Relaxed structures: P6/mmm YbSi2(11-21) on R-3m Ba3V2O8(01-15)

2 cells of YbSi2(11-21) on 1 of Ba3V2O8(01-15), with [2-1-1-3] along [2-1-10]; the film is strained by +0.8% and −3.0% in the plane and +0.8% along its normal. The learned potential PET-MAD placed the film on the substrate, for up to three pairs of terminations. DFT then relaxed up to 6 Å on each side of the interface, with the rest of the substrate held and the rest of the film rigid, and the same atoms of each slab alone.

The interface (18 Ba, 48 O, 28 Si, 12 V and 14 Yb atoms), relaxed in r2SCAN+rVV10:
120
Lattice="5.7508 0 0 -2.8754 10.9198 0 0 0 46.08" pbc="T T F"
O 0.005 1.685 7.043
O 1.44 4.971 7.227
O 4.306 4.975 7.226
O 2.87 9.807 7.579
Ba 2.873 2.95 8.114
V -0.002 5.225 8.068
Ba 2.875 7.049 8.144
V 0 0.516 8.209
Ba 0.002 9.553 8.251
O 0.001 6.923 8.489
O 1.432 0.756 9.162
O 4.321 0.764 9.162
O -0.006 4.279 9.497
O 2.874 5.631 10.276
O -1.469 8.738 10.31
O 1.464 8.743 10.315
O 2.873 2.865 10.816
Ba 0 2.405 11.251
Ba -0.003 6.66 11.334
V 2.875 8.971 11.261
Ba 2.877 0.108 11.497
V 2.875 4.448 11.493
O 2.876 10.573 11.871
O 1.476 4.647 12.462
O 4.274 4.647 12.462
O 2.875 7.875 12.553
O 0 9.305 13.435
O 1.476 1.613 13.525
O 4.274 1.613 13.525
O 0 6.591 14.123
V 2.875 1.847 14.494
Ba 2.875 6.184 14.531
Ba 2.875 10.482 14.612
Ba 0 3.862 14.692
V 0 8.198 14.73
O 2.875 3.454 15.1
O -1.399 8.433 15.698
O 1.399 8.433 15.698
O 2.875 0.741 15.788
O 0 2.171 16.671
O -1.399 5.398 16.761
O 1.399 5.398 16.761
O 2.875 10.376 17.359
V 0 5.633 17.73
Ba 2.875 3.348 17.848
Ba 0 9.969 17.767
Ba 2.875 7.647 17.928
V 0 1.064 17.966
O 0 7.24 18.336
O 1.399 1.299 18.934
O 4.352 1.299 18.934
O 0 4.526 19.024
O 2.875 5.956 19.907
O -1.476 9.184 19.997
O 1.476 9.184 19.997
O 2.862 3.261 20.606
Ba 0.032 2.839 20.983
V 2.875 9.409 20.962
Ba 0.018 7.153 21.109
Ba 2.877 0.509 21.176
V 2.896 4.865 21.208
O 0.002 0.087 21.599
O 1.517 5.109 22.213
O 4.307 5.089 22.156
O 2.85 8.265 22.214
O 4.305 2.166 23.109
O -0.06 9.716 23.15
O 1.464 2.139 23.399
O -0.092 7.009 23.906
V 2.985 2.391 24.184
Ba 2.885 6.685 24.245
Ba 5.642 0.045 24.327
Ba 0.084 4.323 24.376
V -0.102 8.65 24.479
O 3.102 3.971 24.944
O 1.392 8.834 25.325
O -1.599 8.856 25.319
O 3.274 1.319 25.454
Yb 3.569 3 27.09
Yb 2.529 8.674 27.24
Si 0.741 2.581 27.834
Si 3.823 6.045 27.797
Si 5.215 0.592 27.907
Si -0.452 7.946 28.015
Yb 0.876 5.396 28.95
Yb -0.548 10.834 28.938
Si 2.237 2.842 29.692
Si 3.716 4.659 29.705
Si 0.936 8.277 29.822
Si 2.326 10.157 29.819
Yb 5.185 2.121 30.645
Yb -1.96 7.562 30.681
Si -0.585 5.02 31.526
Si 2.322 1.432 31.553
Si 0.871 6.827 31.616
Si -1.958 10.514 31.574
Yb 2.346 4.309 32.439
Yb 0.908 9.769 32.439
Si 3.756 1.781 33.345
Si -0.554 3.596 33.348
Si 2.318 7.241 33.345
Si -1.992 9.056 33.348
Yb 0.852 1.083 34.265
Yb -0.586 6.543 34.265
Si 3.716 0.383 35.193
Si 0.823 4.006 35.18
Si 2.278 5.842 35.193
Si -0.615 9.466 35.18
Yb 3.666 3.322 36.036
Yb 2.228 8.782 36.036
Si 5.046 0.799 37.079
Si 0.768 2.649 37.078
Si 3.608 6.259 37.079
Si -0.669 8.109 37.078
Yb 2.188 0.08 38.123
Yb 0.75 5.54 38.123
Si 2.281 2.942 38.828
Si 3.708 4.737 38.821
Si 0.844 8.402 38.828
Si 2.271 10.197 38.821

The strained slab of P6/mmm YbSi2(11-21) alone (28 Si and 14 Yb atoms), relaxed in r2SCAN+rVV10:
42
Lattice="5.7508 0 0 -2.8754 10.9198 0 0 0 25.6" pbc="T T F"
Yb 3.809 3.222 7.124
Yb 2.371 8.682 7.124
Si 5.178 0.683 7.664
Si 0.91 2.589 7.664
Si 3.74 6.143 7.664
Si -0.528 8.048 7.664
Yb 2.278 0.026 8.753
Yb 0.84 5.486 8.753
Si 2.242 2.952 9.579
Si 3.69 4.793 9.591
Si 0.804 8.412 9.579
Si 2.253 10.252 9.59
Yb 5.154 2.22 10.477
Yb 3.716 7.679 10.477
Si 2.258 1.503 11.392
Si -0.613 5.147 11.375
Si 0.82 6.963 11.392
Si -2.051 10.607 11.375
Yb 2.27 4.419 12.259
Yb 0.832 9.879 12.259
Si 3.68 1.891 13.166
Si -0.63 3.706 13.168
Si 2.242 7.351 13.166
Si -2.068 9.166 13.168
Yb 0.776 1.193 14.085
Yb -0.662 6.653 14.085
Si 3.64 0.492 15.014
Si 0.747 4.116 15.001
Si 2.202 5.952 15.014
Si -0.691 9.576 15.001
Yb 3.59 3.432 15.856
Yb 2.152 8.892 15.856
Si 4.97 0.908 16.9
Si 0.692 2.759 16.898
Si 3.532 6.368 16.9
Si -0.746 8.219 16.898
Yb 2.112 0.19 17.944
Yb 0.674 5.649 17.944
Si 2.205 3.052 18.649
Si 3.632 4.846 18.641
Si 0.768 8.512 18.649
Si 2.194 10.306 18.641

The interface (18 Ba, 48 O, 28 Si, 12 V and 14 Yb atoms), relaxed in r2SCAN+rVV10:
120
Lattice="5.7508 0 0 -2.8754 10.9198 0 0 0 44.8" pbc="T T F"
O 0.005 1.685 6.55
O 1.44 4.971 6.734
O 4.306 4.975 6.734
O 2.87 9.807 7.086
Ba 2.873 2.95 7.622
V -0.002 5.225 7.576
V 0 0.516 7.716
Ba 2.875 7.049 7.651
Ba 0.002 9.553 7.758
O 0.001 6.923 7.997
O 1.432 0.756 8.67
O 4.321 0.764 8.669
O -0.006 4.279 9.005
O 2.874 5.631 9.783
O -1.469 8.738 9.817
O 1.464 8.743 9.823
O 2.873 2.865 10.323
Ba 0 2.405 10.758
Ba -0.003 6.66 10.842
V 2.875 8.971 10.769
Ba 2.877 0.108 11.005
V 2.875 4.448 11.001
O 2.876 10.573 11.378
O 1.476 4.647 11.969
O 4.274 4.647 11.969
O 2.875 7.875 12.06
O 0 9.305 12.942
O 1.476 1.613 13.033
O 4.274 1.613 13.033
O 0 6.591 13.631
V 2.875 1.847 14.001
Ba 2.875 6.184 14.038
Ba 2.875 10.482 14.119
Ba 0 3.862 14.2
V 0 8.198 14.237
O 2.875 3.454 14.607
O -1.399 8.433 15.205
O 1.399 8.433 15.205
O 2.875 0.741 15.296
O 0 2.171 16.178
O -1.399 5.398 16.269
O 1.399 5.398 16.269
O 2.875 10.376 16.867
V 0 5.633 17.237
Ba 0 9.969 17.274
Ba 2.875 3.348 17.355
Ba 2.875 7.647 17.436
V 0 1.064 17.473
O 0 7.24 17.843
O 1.399 1.299 18.441
O 4.352 1.299 18.441
O 0 4.526 18.532
O 2.875 5.956 19.414
O -1.476 9.184 19.505
O 1.476 9.184 19.505
O 2.867 3.235 20.105
V 2.872 9.448 20.448
Ba 0.005 2.834 20.508
Ba 0.016 7.12 20.591
V 2.888 4.843 20.695
Ba 2.86 0.512 20.764
O 0.001 0.133 21.061
O 4.298 5.07 21.64
O 1.5 5.103 21.671
O 2.833 8.38 21.761
O 4.274 2.072 22.747
O 1.492 2.159 22.84
O -0.065 9.917 23.013
O -0.095 7.068 23.396
Ba 2.897 6.668 23.674
V 2.926 2.374 23.755
Ba 2.737 10.798 23.768
Ba 0.065 4.357 23.871
V -0.14 8.622 24.159
O 3.048 3.973 24.418
O -1.705 8.713 24.889
O 1.556 8.725 24.885
O 2.928 1.322 25.182
Si 1.657 0.811 26.32
Si 1.112 8.123 26.442
Si 0.09 2.529 26.534
Yb 3.115 3.295 26.784
Si 2.162 6.053 26.778
Yb -1.564 8.895 27.177
Si 0.389 4.56 27.751
Si 4.163 5.954 28.055
Si 1.462 9.78 28.075
Si 2.698 0.503 28.332
Yb -0.121 1.332 29.185
Yb 1.249 6.881 29.31
Si 2.818 2.242 29.879
Si 1.123 3.893 29.945
Si -1.629 7.46 29.911
Si 2.69 9.293 29.996
Yb 4.081 4.654 30.916
Yb -0.206 10.061 30.899
Si 4.09 1.71 31.744
Si 1.217 5.354 31.746
Si -0.224 7.17 31.744
Si 2.655 10.814 31.746
Yb 1.189 2.417 32.655
Yb 2.626 7.877 32.655
Si 4.034 3.11 33.587
Si 2.595 4.937 33.571
Si -0.279 8.57 33.587
Si -1.718 10.397 33.571
Yb 4.012 0.175 34.492
Yb -0.301 5.635 34.492
Si 1.174 0.912 35.393
Si -0.278 2.745 35.38
Si 2.612 6.372 35.393
Si 1.16 8.205 35.38
Yb 2.545 3.426 36.344
Yb -1.768 8.886 36.344
Si 2.464 0.485 37.328
Si -0.382 4.074 37.316
Si 3.902 5.945 37.328
Si 1.055 9.534 37.316
Yb 5.334 1.162 37.96
Yb 1.02 6.622 37.96

The strained slab of P6/mmm YbSi2(11-21) alone (28 Si and 14 Yb atoms), relaxed in r2SCAN+rVV10:
42
Lattice="5.7508 0 0 -2.8754 10.9198 0 0 0 25.6" pbc="T T F"
Si 0.908 0.935 7.078
Si -0.537 2.72 7.085
Si 2.345 6.395 7.078
Si 0.9 8.179 7.085
Yb 2.475 3.568 7.931
Yb -1.838 9.028 7.93
Si 2.486 0.694 8.783
Si -0.358 4.301 8.782
Si 3.924 6.154 8.783
Si 1.079 9.761 8.782
Yb 5.341 1.361 9.84
Yb 1.028 6.821 9.84
Si 0.996 3.893 10.642
Si 2.434 9.353 10.642
Si 2.456 2.07 10.665
Si -1.857 7.53 10.665
Yb 3.882 4.612 11.589
Yb -0.431 10.072 11.589
Si 3.893 1.698 12.432
Si 1.02 5.342 12.435
Si -0.421 7.158 12.432
Si 2.458 10.802 12.435
Yb 0.992 2.405 13.343
Yb 2.429 7.865 13.343
Si 3.837 3.098 14.276
Si 2.398 4.925 14.259
Si -0.476 8.558 14.276
Si -1.915 10.385 14.259
Yb 3.815 0.163 15.181
Yb -0.498 5.623 15.181
Si 0.977 0.9 16.082
Si -0.475 2.733 16.068
Si 2.415 6.36 16.082
Si 0.963 8.193 16.068
Yb 2.348 3.414 17.032
Yb -1.965 8.873 17.032
Si 2.267 0.473 18.016
Si -0.579 4.062 18.005
Si 3.705 5.933 18.016
Si 0.858 9.522 18.005
Yb 5.137 1.15 18.648
Yb 0.824 6.61 18.648
